Relaxed structures from a DFT study of Fe on Ga's site at the extrinsic stacking fault on (0001) in GaN (P63mc)

They can include metastable forms and reference structures, such as a clean host or a free molecule. Learned potentials proposed many of the starting structures, and made any amorphous part.

A guest at one site (FeGa131N132, net moment 5 μB), relaxed in r2SCAN:
264
Lattice="9.551 -5.5143 0 0 11.0286 0 0 0 28.5262" pbc="T T T"
N 4.776 -2.758 1.947
N 7.959 -2.757 1.947
N 0 0 1.946
N 3.184 -0.002 1.948
N 6.368 0 1.946
N 1.59 2.758 1.948
N 4.778 2.758 1.948
N 7.96 2.757 1.947
N 0 5.514 1.947
N 3.184 5.514 1.946
N 6.368 5.514 1.947
N 1.592 8.271 1.947
Ga 6.368 -3.676 2.588
Ga 1.592 -0.92 2.588
Ga 4.776 -0.92 2.588
Ga 7.959 -0.919 2.588
Ga 0 1.838 2.588
Ga 3.184 1.838 2.585
Ga 6.369 1.838 2.588
Ga 1.592 4.596 2.588
Ga 4.776 4.596 2.588
Ga 7.96 4.595 2.588
Ga 0 7.352 2.588
Ga 3.184 7.352 2.588
N 6.368 -3.676 4.539
N 1.592 -0.919 4.539
N 4.776 -0.919 4.539
N 7.96 -0.919 4.539
N 0 1.838 4.539
N 3.184 1.838 4.537
N 6.368 1.838 4.539
N 1.592 4.595 4.539
N 4.776 4.595 4.539
N 7.96 4.595 4.539
N 0 7.352 4.539
N 3.184 7.352 4.539
Ga 4.776 -2.757 5.18
Ga 7.959 -2.757 5.18
Ga 0 0 5.181
Ga 3.184 0 5.18
Ga 6.368 0 5.181
Ga 1.593 2.757 5.18
Ga 4.776 2.757 5.18
Ga 7.96 2.757 5.18
Ga 0 5.514 5.18
Ga 3.184 5.514 5.181
Ga 6.368 5.514 5.18
Ga 1.592 8.271 5.18
N 4.776 -2.757 7.131
N 7.96 -2.757 7.131
N 0 0 7.131
N 3.184 0 7.131
N 6.368 0 7.131
N 1.592 2.757 7.131
N 4.776 2.757 7.131
N 7.96 2.757 7.131
N 0 5.514 7.131
N 3.184 5.514 7.132
N 6.368 5.514 7.131
N 1.592 8.271 7.131
Ga 6.368 -3.676 7.773
Ga 1.592 -0.919 7.772
Ga 4.776 -0.919 7.772
Ga 7.96 -0.919 7.773
Ga 0 1.838 7.772
Ga 3.184 1.838 7.772
Ga 6.368 1.838 7.772
Ga 1.592 4.595 7.772
Ga 4.776 4.595 7.772
Ga 7.96 4.595 7.773
Ga 0 7.352 7.773
Ga 3.184 7.352 7.773
N 6.368 -3.676 9.724
N 1.592 -0.919 9.724
N 4.776 -0.919 9.724
N 7.96 -0.919 9.724
N 0 1.838 9.724
N 3.184 1.838 9.724
N 6.368 1.838 9.724
N 1.592 4.595 9.724
N 4.776 4.595 9.724
N 7.96 4.595 9.724
N 0 7.352 9.724
N 3.184 7.352 9.724
Ga 4.776 -2.757 10.363
Ga 7.96 -2.757 10.363
Ga 0 0 10.363
Ga 3.184 0 10.363
Ga 6.368 0 10.363
Ga 1.592 2.757 10.363
Ga 4.776 2.757 10.363
Ga 7.96 2.757 10.363
Ga 0 5.514 10.363
Ga 3.184 5.514 10.363
Ga 6.368 5.514 10.363
Ga 1.592 8.272 10.363
N 4.776 -2.757 12.317
N 7.96 -2.757 12.317
N 0 0 12.317
N 3.184 0 12.317
N 6.368 0 12.317
N 1.592 2.757 12.317
N 4.776 2.757 12.317
N 7.96 2.757 12.317
N 0 5.514 12.317
N 3.184 5.514 12.317
N 6.368 5.514 12.317
N 1.592 8.272 12.317
Ga 7.96 -4.595 12.959
Ga 3.184 -1.838 12.959
Ga 6.368 -1.838 12.959
Ga 1.592 0.919 12.959
Ga 4.776 0.919 12.959
Ga 7.96 0.919 12.959
Ga 0 3.676 12.959
Ga 3.184 3.676 12.959
Ga 6.368 3.676 12.959
Ga 1.592 6.433 12.959
Ga 4.776 6.433 12.959
Ga 0 9.191 12.959
N 7.96 -4.595 14.912
N 3.184 -1.838 14.912
N 6.368 -1.838 14.912
N 1.592 0.919 14.912
N 4.776 0.919 14.912
N 7.96 0.919 14.912
N 0 3.676 14.912
N 3.184 3.676 14.912
N 6.368 3.676 14.912
N 1.592 6.433 14.912
N 4.776 6.433 14.912
N 0 9.191 14.912
Ga 6.368 -3.676 15.554
Ga 1.592 -0.919 15.554
Ga 4.776 -0.919 15.554
Ga 7.96 -0.919 15.554
Ga 0 1.838 15.554
Ga 3.184 1.838 15.554
Ga 6.368 1.838 15.554
Ga 1.592 4.595 15.554
Ga 4.776 4.595 15.554
Ga 7.959 4.595 15.554
Ga 0 7.352 15.554
Ga 3.184 7.352 15.554
N 6.368 -3.676 17.507
N 1.592 -0.919 17.507
N 4.776 -0.919 17.507
N 7.96 -0.919 17.507
N 0 1.838 17.507
N 3.184 1.838 17.507
N 6.368 1.838 17.507
N 1.592 4.595 17.507
N 4.776 4.595 17.507
N 7.959 4.595 17.507
N 0 7.352 17.507
N 3.184 7.352 17.507
Ga 4.776 -2.757 18.151
Ga 7.959 -2.757 18.151
Ga 0 0 18.15
Ga 3.184 0 18.151
Ga 6.368 0 18.15
Ga 1.592 2.757 18.151
Ga 4.776 2.757 18.151
Ga 7.96 2.757 18.151
Ga 0 5.514 18.151
Ga 3.184 5.514 18.15
Ga 6.368 5.514 18.151
Ga 1.592 8.271 18.151
N 4.776 -2.758 20.101
N 7.959 -2.757 20.101
N 0 0 20.101
N 3.184 0 20.102
N 6.368 0 20.101
N 1.592 2.757 20.102
N 4.776 2.757 20.102
N 7.96 2.757 20.101
N 0 5.514 20.101
N 3.184 5.515 20.101
N 6.368 5.514 20.101
N 1.592 8.271 20.101
Ga 6.368 -3.676 20.743
Ga 1.592 -0.919 20.742
Ga 4.776 -0.919 20.742
Ga 7.96 -0.919 20.743
Ga 0 1.838 20.742
Ga 3.184 1.838 20.742
Ga 6.368 1.838 20.742
Ga 1.592 4.596 20.742
Ga 4.776 4.596 20.742
Ga 7.959 4.595 20.743
Ga 0 7.352 20.743
Ga 3.184 7.353 20.743
N 6.368 -3.676 22.694
N 4.777 -0.92 22.693
N 7.96 -0.92 22.694
N -0.001 1.837 22.693
N 3.184 1.838 22.694
N 6.369 1.837 22.693
N 1.593 4.597 22.693
N 4.776 4.597 22.693
N 7.959 4.595 22.694
N 0 7.352 22.694
N 3.184 7.353 22.694
N 1.591 10.109 22.693
Ga 4.776 -2.757 23.336
Ga 7.959 -2.758 23.336
Ga 0 -0.001 23.335
Ga 3.184 -0.003 23.332
Ga 6.368 -0.001 23.335
Ga 1.59 2.758 23.332
Ga 4.778 2.758 23.332
Ga 7.96 2.757 23.336
Ga 0.001 5.514 23.336
Ga 3.184 5.515 23.335
Ga 6.367 5.514 23.336
Ga 1.592 8.271 23.336
N 7.956 -2.757 25.287
N 0 -0.001 25.287
N 3.184 -0.02 25.281
N 6.368 -0.001 25.287
N 9.55 0.002 25.287
N 1.575 2.766 25.281
N 4.793 2.767 25.281
N 7.963 2.757 25.287
N 3.184 5.515 25.287
N 6.37 5.517 25.287
N 1.591 8.268 25.287
N 4.777 8.268 25.287
Ga 6.368 -3.676 25.929
Ga 9.548 -3.677 25.929
Ga 4.778 -0.922 25.929
Ga 7.96 -0.92 25.928
Fe 3.184 1.838 25.926
Ga 6.371 1.837 25.929
Ga 1.591 4.598 25.929
Ga 4.777 4.599 25.929
Ga 7.959 4.595 25.928
Ga 0 7.352 25.929
Ga 3.184 7.353 25.928
Ga 1.59 10.106 25.929
N 6.368 -3.676 27.881
N 4.776 -0.92 27.88
N 7.959 -0.919 27.88
N -0.001 1.838 27.88
N 3.184 1.838 27.892
N 6.369 1.838 27.88
N 1.591 4.596 27.88
N 4.777 4.596 27.88
N 7.96 4.595 27.88
N 0 7.352 27.881
N 3.184 7.352 27.88
N 1.592 10.108 27.88
Ga 4.776 -2.758 28.522
Ga 7.959 -2.757 28.522
Ga 0.001 0 28.521
Ga 3.184 -0.004 28.522
Ga 6.367 0 28.521
Ga 1.589 2.759 28.522
Ga 4.779 2.759 28.522
Ga 7.96 2.757 28.522
Ga 0 5.514 28.522
Ga 3.184 5.514 28.521
Ga 6.369 5.514 28.522
Ga 1.592 8.27 28.522

A guest at one site (FeGa131N132, net moment 5 μB), relaxed in r2SCAN:
264
Lattice="9.551 -5.5143 0 0 11.0286 0 0 0 28.5262" pbc="T T T"
N 4.776 -2.757 1.946
N 7.959 -2.757 1.946
N 0 0 1.946
N 3.184 0 1.946
N 6.368 0 1.946
N 1.592 2.757 1.946
N 4.776 2.757 1.946
N 7.959 2.757 1.946
N 0 5.514 1.946
N 3.184 5.514 1.946
N 6.368 5.514 1.946
N 1.592 8.271 1.946
Ga 6.368 -3.676 2.587
Ga 1.592 -0.919 2.587
Ga 4.776 -0.919 2.587
Ga 7.959 -0.919 2.587
Ga 0 1.838 2.587
Ga 3.184 1.838 2.587
Ga 6.368 1.838 2.587
Ga 1.592 4.595 2.587
Ga 4.776 4.595 2.587
Ga 7.959 4.595 2.587
Ga 0 7.352 2.587
Ga 3.184 7.352 2.587
N 6.368 -3.676 4.538
N 1.592 -0.919 4.538
N 4.776 -0.919 4.538
N 7.96 -0.919 4.538
N 0 1.838 4.538
N 3.184 1.838 4.538
N 6.368 1.838 4.538
N 1.592 4.595 4.538
N 4.776 4.595 4.538
N 7.959 4.595 4.538
N 0 7.352 4.538
N 3.184 7.352 4.538
Ga 4.776 -2.757 5.179
Ga 7.959 -2.757 5.179
Ga 0 0 5.179
Ga 3.184 0 5.179
Ga 6.368 0 5.179
Ga 1.592 2.757 5.179
Ga 4.776 2.757 5.179
Ga 7.959 2.757 5.179
Ga 0 5.514 5.179
Ga 3.184 5.514 5.179
Ga 6.367 5.514 5.179
Ga 1.592 8.271 5.179
N 4.776 -2.758 7.13
N 7.959 -2.757 7.13
N 0 0 7.13
N 3.184 0 7.13
N 6.368 0 7.13
N 1.592 2.757 7.13
N 4.776 2.757 7.13
N 7.959 2.757 7.13
N 0 5.515 7.13
N 3.184 5.515 7.13
N 6.367 5.514 7.13
N 1.592 8.271 7.13
Ga 6.368 -3.676 7.772
Ga 1.592 -0.919 7.771
Ga 4.777 -0.92 7.77
Ga 7.96 -0.919 7.772
Ga 0 1.838 7.771
Ga 3.184 1.838 7.771
Ga 6.368 1.838 7.772
Ga 1.592 4.596 7.77
Ga 4.776 4.595 7.772
Ga 7.959 4.595 7.77
Ga 0 7.352 7.772
Ga 3.184 7.352 7.772
N 6.368 -3.677 9.723
N 1.592 -0.919 9.723
N 4.778 -0.92 9.721
N 7.96 -0.919 9.723
N 0 1.838 9.723
N 3.184 1.838 9.723
N 6.368 1.838 9.723
N 1.592 4.597 9.721
N 4.776 4.595 9.723
N 7.958 4.594 9.721
N 0 7.353 9.723
N 3.184 7.353 9.723
Ga 4.776 -2.757 10.363
Ga 7.96 -2.757 10.363
Ga 0 0 10.36
Ga 3.185 0 10.36
Ga 6.368 0 10.363
Ga 1.592 2.758 10.36
Ga 4.776 2.757 10.363
Ga 7.959 2.757 10.363
Ga 0 5.514 10.363
Ga 3.184 5.514 10.363
Ga 6.368 5.514 10.363
Ga 1.592 8.271 10.363
N 4.777 -2.759 12.317
N 7.959 -2.757 12.317
N 3.197 -0.008 12.312
N 6.37 0 12.317
N 1.592 2.772 12.311
N 4.777 2.757 12.317
N 7.958 2.755 12.317
N -0.001 5.517 12.317
N 3.185 5.517 12.317
N 6.365 5.514 12.317
N 9.538 5.507 12.311
N 1.592 8.271 12.317
Ga 7.957 -4.594 12.96
Ga 6.367 -1.838 12.959
Ga 9.549 -1.836 12.96
Fe 1.592 0.919 12.96
Ga 4.779 0.92 12.96
Ga 7.959 0.919 12.96
Ga 3.187 3.678 12.96
Ga 6.368 3.677 12.959
Ga 1.592 6.432 12.959
Ga 4.776 6.433 12.96
Ga 0 9.187 12.96
Ga 3.184 9.187 12.96
N 7.959 -4.595 14.913
N 3.184 -1.839 14.913
N 6.367 -1.838 14.913
N 1.592 0.919 14.93
N 4.777 0.919 14.913
N 7.96 0.919 14.913
N 0 3.677 14.913
N 3.185 3.677 14.913
N 6.368 3.676 14.913
N 1.592 6.433 14.913
N 4.776 6.433 14.913
N 0 9.19 14.913
Ga 6.367 -3.676 15.556
Ga 9.549 -3.675 15.557
Ga 4.776 -0.919 15.555
Ga 7.959 -0.919 15.556
Ga 3.186 1.839 15.557
Ga 6.368 1.838 15.555
Ga 1.592 4.595 15.555
Ga 4.777 4.595 15.556
Ga 7.96 4.595 15.555
Ga 0 7.351 15.556
Ga 3.184 7.352 15.556
Ga 1.592 10.107 15.557
N 6.367 -3.676 17.508
N 9.549 -3.675 17.511
N 4.776 -0.919 17.508
N 7.959 -0.919 17.508
N 3.186 1.839 17.511
N 6.368 1.838 17.508
N 1.592 4.595 17.508
N 4.776 4.595 17.508
N 7.96 4.595 17.508
N 0 7.352 17.508
N 3.184 7.352 17.508
N 1.592 10.107 17.511
Ga 4.775 -2.757 18.152
Ga 7.958 -2.757 18.153
Ga 0.001 0 18.152
Ga 3.184 0 18.152
Ga 6.367 0 18.152
Ga 1.592 2.757 18.152
Ga 4.777 2.758 18.153
Ga 7.96 2.757 18.152
Ga 0 5.514 18.152
Ga 3.184 5.514 18.152
Ga 6.368 5.514 18.152
Ga 1.592 8.27 18.153
N 4.776 -2.757 20.103
N 7.959 -2.757 20.104
N 0 0 20.103
N 3.184 0 20.103
N 6.367 0 20.103
N 1.592 2.757 20.103
N 4.776 2.757 20.104
N 7.96 2.757 20.103
N 0 5.514 20.103
N 3.184 5.514 20.103
N 6.368 5.514 20.103
N 1.592 8.271 20.104
Ga 6.367 -3.676 20.744
Ga 1.592 -0.919 20.744
Ga 4.776 -0.919 20.744
Ga 7.959 -0.919 20.744
Ga 0 1.838 20.744
Ga 3.184 1.838 20.744
Ga 6.368 1.838 20.744
Ga 1.592 4.595 20.744
Ga 4.776 4.595 20.744
Ga 7.96 4.595 20.744
Ga 0 7.352 20.744
Ga 3.184 7.352 20.744
N 6.367 -3.676 22.695
N 1.592 -0.919 22.695
N 4.776 -0.919 22.695
N 7.959 -0.919 22.695
N 0 1.838 22.695
N 3.184 1.838 22.695
N 6.368 1.838 22.695
N 1.592 4.595 22.695
N 4.776 4.595 22.695
N 7.959 4.595 22.695
N 0 7.352 22.695
N 3.184 7.352 22.695
Ga 4.776 -2.757 23.336
Ga 7.959 -2.757 23.336
Ga 0 0 23.336
Ga 3.184 0 23.336
Ga 6.368 0 23.336
Ga 1.592 2.757 23.336
Ga 4.776 2.757 23.336
Ga 7.959 2.757 23.336
Ga 0 5.514 23.336
Ga 3.184 5.514 23.336
Ga 6.368 5.514 23.336
Ga 1.592 8.271 23.336
N 4.776 -2.757 25.288
N 7.959 -2.757 25.287
N 0 0 25.287
N 3.184 0 25.287
N 6.368 0 25.288
N 1.592 2.757 25.287
N 4.776 2.757 25.288
N 7.959 2.757 25.288
N 0 5.514 25.288
N 3.184 5.514 25.288
N 6.368 5.514 25.288
N 1.592 8.271 25.288
Ga 6.368 -3.676 25.929
Ga 1.592 -0.919 25.929
Ga 4.776 -0.919 25.929
Ga 7.959 -0.919 25.929
Ga 0 1.838 25.928
Ga 3.184 1.838 25.929
Ga 6.368 1.838 25.929
Ga 1.592 4.595 25.929
Ga 4.776 4.595 25.929
Ga 7.959 4.595 25.929
Ga 0 7.352 25.929
Ga 3.184 7.352 25.929
N 6.368 -3.676 27.88
N 1.592 -0.919 27.88
N 4.776 -0.919 27.88
N 7.959 -0.919 27.88
N 0 1.838 27.88
N 3.184 1.838 27.88
N 6.368 1.838 27.88
N 1.592 4.595 27.88
N 4.776 4.595 27.88
N 7.959 4.595 27.88
N 0 7.352 27.88
N 3.184 7.352 27.88
Ga 4.776 -2.757 28.521
Ga 7.959 -2.757 28.521
Ga 0 0 28.521
Ga 3.184 0 28.521
Ga 6.368 0 28.521
Ga 1.592 2.757 28.521
Ga 4.776 2.757 28.521
Ga 7.959 2.757 28.521
Ga 0 5.514 28.521
Ga 3.184 5.514 28.521
Ga 6.368 5.514 28.521
Ga 1.592 8.271 28.521

A guest at one site (FeGa131N132, net moment 5 μB), relaxed in r2SCAN:
264
Lattice="9.551 -5.5143 0 0 11.0286 0 0 0 28.5262" pbc="T T T"
N 4.776 -2.758 1.946
N 7.96 -2.758 1.946
N 0.001 0 1.946
N 3.184 0 1.946
N 6.368 0 1.946
N 1.593 2.757 1.946
N 4.776 2.757 1.946
N 7.96 2.757 1.946
N 0.001 5.514 1.946
N 3.184 5.514 1.946
N 6.368 5.514 1.946
N 1.592 8.271 1.946
Ga 6.368 -3.677 2.587
Ga 1.593 -0.919 2.587
Ga 4.776 -0.919 2.587
Ga 7.96 -0.919 2.587
Ga 0.001 1.838 2.587
Ga 3.184 1.838 2.587
Ga 6.368 1.838 2.587
Ga 1.593 4.595 2.587
Ga 4.776 4.595 2.587
Ga 7.96 4.595 2.587
Ga 0.001 7.352 2.587
Ga 3.184 7.352 2.587
N 6.368 -3.677 4.538
N 1.593 -0.919 4.538
N 4.776 -0.919 4.538
N 7.96 -0.919 4.538
N 0.001 1.838 4.538
N 3.184 1.838 4.538
N 6.368 1.838 4.538
N 1.593 4.595 4.538
N 4.776 4.595 4.538
N 7.96 4.595 4.538
N 0.001 7.352 4.538
N 3.184 7.352 4.538
Ga 4.776 -2.758 5.179
Ga 7.96 -2.758 5.179
Ga 0.001 0 5.179
Ga 3.184 0 5.179
Ga 6.368 0 5.179
Ga 1.593 2.757 5.179
Ga 4.776 2.757 5.179
Ga 7.96 2.757 5.179
Ga 0.001 5.514 5.179
Ga 3.184 5.514 5.179
Ga 6.368 5.514 5.179
Ga 1.592 8.271 5.179
N 4.776 -2.758 7.13
N 7.96 -2.758 7.13
N 0.001 -0.001 7.13
N 3.184 0 7.13
N 6.368 -0.001 7.13
N 1.593 2.757 7.13
N 4.776 2.757 7.13
N 7.96 2.757 7.13
N 0.001 5.514 7.13
N 3.184 5.514 7.13
N 6.368 5.514 7.13
N 1.592 8.271 7.13
Ga 6.368 -3.677 7.772
Ga 1.593 -0.92 7.771
Ga 4.776 -0.92 7.771
Ga 7.96 -0.92 7.771
Ga 0.001 1.838 7.771
Ga 3.184 1.838 7.771
Ga 6.368 1.838 7.771
Ga 1.593 4.595 7.771
Ga 4.776 4.595 7.771
Ga 7.96 4.595 7.771
Ga 0.001 7.352 7.772
Ga 3.184 7.352 7.771
N 6.368 -3.677 9.723
N 1.593 -0.92 9.723
N 4.776 -0.92 9.723
N 7.961 -0.92 9.723
N 0.001 1.838 9.723
N 3.185 1.838 9.723
N 6.368 1.838 9.723
N 1.593 4.595 9.723
N 4.776 4.595 9.723
N 7.959 4.594 9.722
N 0.001 7.352 9.723
N 3.185 7.353 9.722
Ga 4.776 -2.757 10.363
Ga 7.96 -2.758 10.363
Ga 0 -0.001 10.361
Ga 3.184 -0.001 10.362
Ga 6.369 -0.001 10.361
Ga 1.592 2.757 10.362
Ga 4.777 2.757 10.362
Ga 7.96 2.757 10.363
Ga 0.001 5.514 10.363
Ga 3.184 5.515 10.361
Ga 6.368 5.514 10.363
Ga 1.593 8.271 10.363
N 4.776 -2.757 12.316
N 7.96 -2.758 12.316
N 3.184 -0.001 12.315
N 6.37 -0.001 12.313
N 1.592 2.757 12.315
N 4.777 2.757 12.315
N 7.96 2.756 12.316
N 0.001 5.514 12.316
N 3.184 5.516 12.313
N 6.368 5.514 12.316
N 1.593 8.271 12.316
N -0.001 11.027 12.313
Ga 7.96 -4.596 12.959
Ga 3.184 -1.839 12.959
Ga 6.368 -1.838 12.959
Ga 1.592 0.918 12.956
Ga 4.777 0.918 12.955
Ga 7.96 0.918 12.959
Ga 0.001 3.676 12.959
Ga 3.184 3.676 12.956
Ga 6.368 3.676 12.959
Ga 1.593 6.433 12.959
Ga 4.776 6.433 12.959
Ga 0.001 9.19 12.959
N 3.184 -1.839 14.912
N 6.37 -1.841 14.912
N 1.58 0.911 14.907
N 4.789 0.911 14.907
N 7.962 0.918 14.912
N 0 3.676 14.912
N 3.184 3.69 14.907
N 6.369 3.676 14.912
N 1.591 6.435 14.912
N 4.777 6.435 14.912
N 7.957 6.433 14.912
N -0.001 9.188 14.912
Ga 6.368 -3.677 15.555
Ga 9.549 -3.676 15.555
Ga 4.777 -0.923 15.555
Ga 7.959 -0.919 15.555
Fe 3.184 1.838 15.556
Ga 6.371 1.839 15.555
Ga 1.59 4.597 15.555
Ga 4.779 4.597 15.555
Ga 7.961 4.595 15.555
Ga 0.001 7.352 15.555
Ga 3.184 7.351 15.555
Ga 1.592 10.106 15.555
N 6.368 -3.677 17.508
N 1.592 -0.92 17.508
N 4.776 -0.92 17.508
N 7.96 -0.919 17.508
N 0 1.838 17.508
N 3.184 1.838 17.526
N 6.369 1.838 17.508
N 1.592 4.595 17.508
N 4.777 4.595 17.508
N 7.96 4.595 17.508
N 0.001 7.352 17.508
N 3.184 7.352 17.508
Ga 4.776 -2.758 18.152
Ga 7.959 -2.757 18.152
Ga 0.001 0 18.152
Ga 3.184 -0.004 18.153
Ga 6.368 0 18.152
Ga 1.59 2.758 18.154
Ga 4.779 2.758 18.153
Ga 7.96 2.757 18.152
Ga 0 5.514 18.152
Ga 3.184 5.513 18.152
Ga 6.369 5.514 18.152
Ga 1.592 8.27 18.152
N 4.776 -2.758 20.103
N 7.959 -2.758 20.103
N 0.001 0 20.103
N 3.184 -0.003 20.106
N 6.368 0 20.103
N 1.59 2.758 20.106
N 4.778 2.758 20.106
N 7.96 2.757 20.103
N 0 5.514 20.103
N 3.184 5.514 20.103
N 6.368 5.514 20.103
N 1.592 8.271 20.103
Ga 6.368 -3.677 20.744
Ga 4.777 -0.92 20.745
Ga 7.96 -0.92 20.744
Ga 0 1.837 20.745
Ga 3.184 1.838 20.741
Ga 6.369 1.837 20.745
Ga 1.592 4.596 20.745
Ga 4.776 4.596 20.745
Ga 7.96 4.595 20.744
Ga 0.001 7.352 20.744
Ga 3.184 7.352 20.744
Ga 1.592 10.108 20.745
N 6.368 -3.677 22.695
N 1.592 -0.92 22.696
N 4.776 -0.92 22.696
N 7.96 -0.92 22.695
N 0 1.837 22.696
N 3.184 1.838 22.694
N 6.368 1.837 22.696
N 1.592 4.595 22.696
N 4.776 4.595 22.696
N 7.96 4.595 22.695
N 0.001 7.352 22.695
N 3.184 7.352 22.695
Ga 4.776 -2.758 23.337
Ga 7.96 -2.758 23.337
Ga 0 -0.001 23.337
Ga 3.184 0 23.336
Ga 6.368 -0.001 23.337
Ga 1.593 2.757 23.336
Ga 4.776 2.757 23.336
Ga 7.96 2.757 23.337
Ga 0 5.514 23.337
Ga 3.184 5.514 23.337
Ga 6.368 5.514 23.337
Ga 1.592 8.271 23.337
N 4.776 -2.758 25.288
N 7.96 -2.758 25.288
N 0.001 -0.001 25.288
N 3.184 0 25.287
N 6.368 0 25.288
N 1.592 2.757 25.287
N 4.776 2.757 25.287
N 7.96 2.757 25.288
N 0.001 5.514 25.288
N 3.184 5.514 25.288
N 6.368 5.514 25.288
N 1.592 8.271 25.288
Ga 6.368 -3.677 25.929
Ga 1.593 -0.919 25.928
Ga 4.776 -0.919 25.929
Ga 7.96 -0.919 25.929
Ga 0.001 1.838 25.929
Ga 3.184 1.838 25.928
Ga 6.368 1.838 25.929
Ga 1.592 4.595 25.928
Ga 4.776 4.595 25.929
Ga 7.96 4.595 25.929
Ga 0.001 7.352 25.929
Ga 3.184 7.352 25.929
N 6.368 -3.677 27.88
N 1.593 -0.919 27.88
N 4.776 -0.919 27.88
N 7.96 -0.919 27.88
N 0.001 1.838 27.88
N 3.184 1.838 27.88
N 6.368 1.838 27.88
N 1.592 4.595 27.88
N 4.776 4.595 27.88
N 7.96 4.595 27.88
N 0.001 7.352 27.88
N 3.184 7.352 27.88
Ga 4.776 -2.758 28.521
Ga 7.96 -2.758 28.521
Ga 0.001 0 28.521
Ga 3.184 0 28.521
Ga 6.368 0 28.521
Ga 1.593 2.757 28.521
Ga 4.776 2.757 28.521
Ga 7.96 2.757 28.521
Ga 0.001 5.514 28.521
Ga 3.184 5.514 28.521
Ga 6.368 5.514 28.521
Ga 1.592 8.271 28.521
